Relaxed structures: C2/m Ni3Sn4(100) on R-3m RbLuO2(10-11)

2 cells of Ni3Sn4(100) on 2 of RbLuO2(10-11), with [011] along [01-1-1]; the film is strained by +2.3% and +2.0% in the plane and −1.7% along its normal. The learned potential PET-MAD placed the film on the substrate, for up to three pairs of terminations. DFT then relaxed up to 6 Å on each side of the interface, with the rest of the substrate held and the rest of the film rigid, and the same atoms of each slab alone.

The interface (14 Lu, 12 Ni, 28 O, 14 Rb and 16 Sn atoms), relaxed in r2SCAN+rVV10:
84
Lattice="-1.6832 6.5175 0 -6.7329 0 0 0 0 46.08" pbc="T T F"
Rb -6.735 4.614 6.577
O -5.107 5.868 8.291
O -1.627 5.896 8.266
Lu -1.687 0.314 9.136
Lu -5.048 0.405 9.213
O -6.753 1.703 9.89
O -3.343 1.688 9.902
Rb -5.046 3.867 10.24
Rb -1.691 3.853 10.198
O -6.735 6.137 11.182
O -3.362 6.118 11.15
Lu -6.741 0.908 11.964
Lu -3.359 0.906 11.968
O -5.049 2.137 12.758
O -1.682 2.137 12.765
Rb -6.733 4.344 13.4
Rb -3.366 4.344 13.4
O -6.733 0.059 14.046
O -3.366 0.059 14.046
Lu -5.05 1.302 14.842
Lu -1.683 1.302 14.842
O -6.733 2.546 15.637
O -3.366 2.546 15.637
Rb -5.05 4.779 16.283
Rb -1.683 4.779 16.283
O -5.05 0.494 16.929
O -1.683 0.494 16.929
Lu -6.733 1.737 17.724
Lu -3.366 1.737 17.724
O -5.05 2.981 18.52
O -1.683 2.981 18.52
Rb -6.733 5.213 19.166
Rb -3.366 5.213 19.166
O -6.733 0.928 19.812
O -3.366 0.928 19.812
Lu -5.05 2.172 20.607
Lu -1.683 2.172 20.607
O -6.733 3.416 21.402
O -3.366 3.416 21.402
Rb -5.05 5.648 22.049
Rb -1.683 5.648 22.049
O -5.05 1.364 22.698
O -1.679 1.37 22.685
Lu -6.726 2.592 23.462
Lu -3.37 2.577 23.465
O -5.048 3.806 24.308
O -1.676 3.876 24.274
Rb -3.389 6.084 24.893
Rb -6.715 6.168 25.303
O -3.295 1.803 25.529
O -6.79 1.805 25.565
Lu -1.672 3.139 26.236
Lu -5.059 2.998 26.301
O -3.399 4.136 27.078
O -6.676 4.199 27.098
Rb -1.689 0.146 27.963
Ni -3.63 3.291 28.79
Ni -6.317 4.894 28.807
Sn -4.671 1.031 29.551
Sn -1.636 4.164 29.931
Sn -4.871 4.095 30.813
Sn -0.571 0.883 30.971
Ni -2.801 2.354 31.282
Ni -6.852 5.678 31.404
Ni -5.155 1.744 32.188
Ni -2.668 5.021 32.174
Sn -3.072 0.112 32.646
Sn -7.286 3.386 32.72
Sn -3.642 3.176 33.798
Sn -7.85 6.427 33.828
Ni -6.023 2.418 34.643
Ni -3.498 5.677 34.643
Sn -1.653 1.638 35.489
Sn -5.861 4.897 35.489
Sn -4.834 1.495 36.677
Sn -2.309 4.754 36.677
Ni -6.91 3.099 37.078
Ni -4.385 6.358 37.078
Ni -2.678 2.434 37.802
Ni -6.886 5.692 37.802
Sn -0.552 0.784 38.564
Sn -4.76 4.042 38.564
Sn -3.576 0.52 39.479
Sn -1.051 3.779 39.479

The slab of R-3m RbLuO2(10-11) alone (14 Lu, 28 O and 14 Rb atoms), relaxed in r2SCAN+rVV10:
56
Lattice="-1.6832 6.5175 0 -6.7329 0 0 0 0 35.84" pbc="T T F"
Rb -6.735 4.614 6.771
O -5.107 5.868 8.485
O -1.627 5.896 8.459
Lu -1.687 0.314 9.329
Lu -5.048 0.405 9.406
O -6.753 1.703 10.084
O -3.343 1.688 10.096
Rb -5.046 3.867 10.434
Rb -1.691 3.853 10.392
O -3.362 6.118 11.344
O -6.735 6.137 11.375
Lu -6.741 0.908 12.158
Lu -3.359 0.906 12.161
O -5.049 2.137 12.952
O -1.682 2.137 12.959
Rb -6.733 4.344 13.594
Rb -3.366 4.344 13.594
O -6.733 0.059 14.24
O -3.366 0.059 14.24
Lu -5.05 1.302 15.035
Lu -1.683 1.302 15.035
O -6.733 2.546 15.83
O -3.366 2.546 15.83
Rb -5.05 4.779 16.476
Rb -1.683 4.779 16.476
O -5.05 0.494 17.122
O -1.683 0.494 17.122
Lu -6.733 1.737 17.918
Lu -3.366 1.737 17.918
O -5.05 2.981 18.713
O -1.683 2.981 18.713
Rb -6.733 5.213 19.359
Rb -3.366 5.213 19.359
O -6.733 0.928 20.005
O -3.366 0.928 20.005
Lu -5.05 2.172 20.801
Lu -1.683 2.172 20.801
O -6.733 3.416 21.596
O -3.366 3.416 21.596
Rb -5.05 5.648 22.242
Rb -1.683 5.648 22.242
O -5.05 1.363 22.874
O -1.683 1.364 22.867
Lu -6.741 2.577 23.645
Lu -3.358 2.574 23.647
O -5.046 3.841 24.436
O -1.687 3.862 24.466
Rb -6.744 6.129 25.346
Rb -3.353 6.143 25.378
O -6.757 1.808 25.713
O -3.344 1.787 25.732
Lu -5.052 3.062 26.379
Lu -1.68 3.16 26.453
O -6.676 4.126 27.301
O -3.423 4.103 27.322
Rb -5.049 5.502 28.845

The strained slab of C2/m Ni3Sn4(100) alone (12 Ni and 16 Sn atoms), relaxed in r2SCAN+rVV10:
28
Lattice="-1.6832 6.5175 0 -6.7329 0 0 0 0 24" pbc="T T F"
Ni -3.954 3.4 6.747
Ni -6.034 5.01 6.931
Sn -4.353 1.01 7.466
Sn -1.738 4.38 7.466
Sn -0.622 0.818 8.455
Sn -4.849 4.092 8.86
Ni -2.69 2.42 9.116
Ni -6.929 5.702 9.294
Ni -5.167 1.729 9.973
Ni -2.641 4.99 9.972
Sn -3.017 0.18 10.414
Sn -7.335 3.295 10.414
Sn -3.655 3.168 11.634
Sn -7.879 6.439 11.6
Ni -6.052 2.417 12.411
Ni -3.527 5.676 12.411
Sn -1.683 1.637 13.257
Sn -5.89 4.896 13.257
Sn -4.863 1.494 14.444
Sn -2.338 4.753 14.444
Ni -6.938 3.099 14.846
Ni -4.414 6.358 14.846
Ni -2.707 2.433 15.57
Ni -6.915 5.692 15.57
Sn -0.581 0.783 16.332
Sn -4.789 4.042 16.332
Sn -3.605 0.52 17.246
Sn -1.08 3.779 17.246

The interface (14 Lu, 12 Ni, 28 O, 14 Rb and 16 Sn atoms), relaxed in r2SCAN+rVV10:
84
Lattice="-1.6832 6.5175 0 -6.7329 0 0 0 0 48" pbc="T T F"
Rb -6.735 4.614 7.45
O -1.627 5.896 9.139
O -5.107 5.868 9.164
Lu -1.687 0.314 10.008
Lu -5.048 0.405 10.086
O -6.753 1.703 10.763
O -3.343 1.688 10.775
Rb -5.046 3.867 11.113
Rb -1.691 3.853 11.071
O -3.362 6.118 12.023
O -6.735 6.137 12.055
Lu -6.741 0.908 12.837
Lu -3.359 0.906 12.84
O -5.049 2.137 13.631
O -1.682 2.137 13.638
Rb -6.733 4.344 14.273
Rb -3.366 4.344 14.273
O -6.733 0.059 14.919
O -3.366 0.059 14.919
Lu -5.05 1.302 15.714
Lu -1.683 1.302 15.714
O -6.733 2.546 16.509
O -3.366 2.546 16.509
Rb -5.05 4.779 17.155
Rb -1.683 4.779 17.155
O -5.05 0.494 17.802
O -1.683 0.494 17.802
Lu -6.733 1.737 18.597
Lu -3.366 1.737 18.597
O -5.05 2.981 19.392
O -1.683 2.981 19.392
Rb -6.733 5.213 20.038
Rb -3.366 5.213 20.038
O -6.733 0.928 20.684
O -3.366 0.928 20.684
Lu -5.05 2.172 21.48
Lu -1.683 2.172 21.48
O -6.733 3.416 22.275
O -3.366 3.416 22.275
Rb -5.05 5.648 22.921
Rb -1.683 5.648 22.921
O -5.058 1.374 23.554
O -1.674 1.36 23.564
Lu -6.737 2.594 24.316
Lu -3.363 2.576 24.35
O -5.028 3.835 25.157
O -1.704 3.857 25.157
Rb -6.76 6.131 25.849
Rb -3.287 6.114 26.082
O -6.764 1.818 26.388
O -3.345 1.791 26.419
Lu -5.124 3.047 27.125
Lu -1.619 3.127 27.139
O -6.696 4.27 27.757
O -3.41 3.96 28.209
Rb -3.497 0.015 28.717
Sn -6.511 0.43 30.235
Sn -3.68 3.783 30.289
Ni -5.99 2.866 31.052
Ni -3.593 6.098 31.316
Sn -1.744 2.151 31.781
Sn -6.103 5.414 31.848
Sn -4.878 1.884 33.027
Sn -2.293 5.157 33.132
Ni -2.814 0.326 33.508
Ni -6.971 3.531 33.465
Ni -2.698 2.837 34.272
Ni -6.908 6.095 34.358
Sn -0.631 1.251 34.792
Sn -4.841 4.48 34.76
Sn -3.726 1.024 35.978
Sn -1.201 4.283 35.978
Ni -6.103 0.259 36.763
Ni -3.578 3.518 36.763
Sn -5.949 2.747 37.539
Sn -3.424 6.005 37.539
Sn -2.437 2.636 38.907
Sn -6.645 5.895 38.907
Ni -0.31 0.988 39.15
Ni -4.518 4.246 39.15
Ni -2.779 0.292 39.761
Ni -6.987 3.551 39.761
Sn -4.989 2.006 40.541
Sn -2.464 5.265 40.541

The strained slab of C2/m Ni3Sn4(100) alone (12 Ni and 16 Sn atoms), relaxed in r2SCAN+rVV10:
28
Lattice="-1.6832 6.5175 0 -6.7329 0 0 0 0 24" pbc="T T F"
Sn -6.389 0.488 6.931
Sn -3.865 3.747 6.931
Ni -6.094 2.867 7.77
Ni -3.569 6.126 7.77
Sn -1.833 2.174 8.383
Sn -6.041 5.433 8.383
Sn -4.842 1.898 9.639
Sn -2.317 5.157 9.639
Ni -2.778 0.299 10.068
Ni -6.986 3.558 10.068
Ni -2.689 2.837 10.893
Ni -6.897 6.096 10.893
Sn -0.622 1.237 11.346
Sn -4.83 4.496 11.346
Sn -3.717 1.026 12.545
Sn -1.192 4.285 12.545
Ni -6.094 0.261 13.33
Ni -3.569 3.52 13.33
Sn -5.94 2.749 14.106
Sn -3.416 6.008 14.106
Sn -2.428 2.638 15.474
Sn -6.636 5.897 15.474
Ni -0.301 0.99 15.716
Ni -4.509 4.249 15.716
Ni -2.77 0.294 16.328
Ni -6.978 3.553 16.328
Sn -4.981 2.009 17.108
Sn -2.456 5.267 17.108

The interface (14 Lu, 12 Ni, 28 O, 14 Rb and 16 Sn atoms), relaxed in r2SCAN+rVV10:
84
Lattice="-1.6832 6.5175 0 -6.7329 0 0 0 0 48" pbc="T T F"
Rb -6.735 4.614 7.437
O -1.627 5.896 9.126
O -5.107 5.868 9.151
Lu -1.687 0.314 9.996
Lu -5.048 0.405 10.073
O -6.753 1.703 10.75
O -3.343 1.688 10.762
Rb -5.046 3.867 11.1
Rb -1.691 3.853 11.058
O -6.735 6.137 12.042
O -3.362 6.118 12.01
Lu -6.741 0.908 12.824
Lu -3.359 0.906 12.827
O -5.049 2.137 13.618
O -1.682 2.137 13.625
Rb -6.733 4.344 14.26
Rb -3.366 4.344 14.26
O -6.733 0.059 14.906
O -3.366 0.059 14.906
Lu -5.05 1.302 15.701
Lu -1.683 1.302 15.701
O -6.733 2.546 16.497
O -3.366 2.546 16.497
Rb -5.05 4.779 17.143
Rb -1.683 4.779 17.143
O -5.05 0.494 17.789
O -1.683 0.494 17.789
Lu -6.733 1.737 18.584
Lu -3.366 1.737 18.584
O -5.05 2.981 19.38
O -1.683 2.981 19.38
Rb -6.733 5.213 20.026
Rb -3.366 5.213 20.026
O -6.733 0.928 20.672
O -3.366 0.928 20.672
Lu -5.05 2.172 21.467
Lu -1.683 2.172 21.467
O -6.733 3.416 22.262
O -3.366 3.416 22.262
Rb -5.05 5.648 22.909
Rb -1.683 5.648 22.909
O -5.06 1.374 23.542
O -1.675 1.359 23.552
Lu -6.74 2.596 24.303
Lu -3.363 2.575 24.337
O -5.027 3.833 25.146
O -1.71 3.851 25.151
Rb -6.77 6.127 25.836
Rb -3.286 6.113 26.043
O -6.766 1.813 26.367
O -3.35 1.789 26.413
Lu -5.126 3.036 27.107
Lu -1.624 3.113 27.14
O -6.702 4.255 27.727
O -3.424 3.971 28.231
Rb -5.176 6.419 28.662
Sn -6.549 0.98 30.116
Sn -3.477 3.854 30.33
Ni -1.582 2.332 31.276
Ni -5.367 5.278 31.312
Ni -5.645 2.866 31.679
Ni -3.102 6.181 31.7
Sn -7.702 4.723 31.862
Sn -3.716 1.161 31.983
Sn -7.031 1.377 33.311
Sn -4.473 4.604 33.478
Ni -4.681 2.134 34.134
Ni -2.123 5.417 34.109
Sn -2.267 2.9 34.875
Sn -6.508 6.172 34.927
Sn -5.924 3.115 36.093
Sn -3.399 6.373 36.093
Ni -3.804 1.476 36.596
Ni -1.279 4.735 36.596
Ni -1.354 2.183 37.329
Ni -5.562 5.442 37.329
Sn -5.956 0.535 37.856
Sn -3.431 3.794 37.856
Sn -2.926 0.799 39.078
Sn -7.134 4.058 39.078
Ni -0.489 1.521 39.696
Ni -4.697 4.78 39.696
Sn -4.999 2.408 40.558
Sn -2.474 5.666 40.558

The strained slab of C2/m Ni3Sn4(100) alone (12 Ni and 16 Sn atoms), relaxed in r2SCAN+rVV10:
28
Lattice="-1.6832 6.5175 0 -6.7329 0 0 0 0 24" pbc="T T F"
Sn -6.094 0.64 6.973
Sn -3.569 3.898 6.973
Ni -1.349 2.179 7.687
Ni -5.558 5.438 7.687
Ni -5.618 2.878 8.286
Ni -3.093 6.136 8.286
Sn -3.525 1.257 8.533
Sn -7.733 4.516 8.533
Sn -7.073 1.398 9.923
Sn -4.548 4.657 9.923
Ni -4.689 2.158 10.655
Ni -2.164 5.417 10.655
Sn -2.311 2.923 11.462
Sn -6.519 6.182 11.462
Sn -5.935 3.121 12.641
Sn -3.41 6.379 12.641
Ni -3.815 1.483 13.144
Ni -1.29 4.741 13.144
Ni -1.366 2.19 13.877
Ni -5.574 5.448 13.877
Sn -5.967 0.541 14.405
Sn -3.442 3.8 14.405
Sn -2.938 0.805 15.627
Sn -7.146 4.064 15.627
Ni -0.5 1.528 16.245
Ni -4.708 4.786 16.245
Sn -5.01 2.414 17.106
Sn -2.486 5.673 17.106
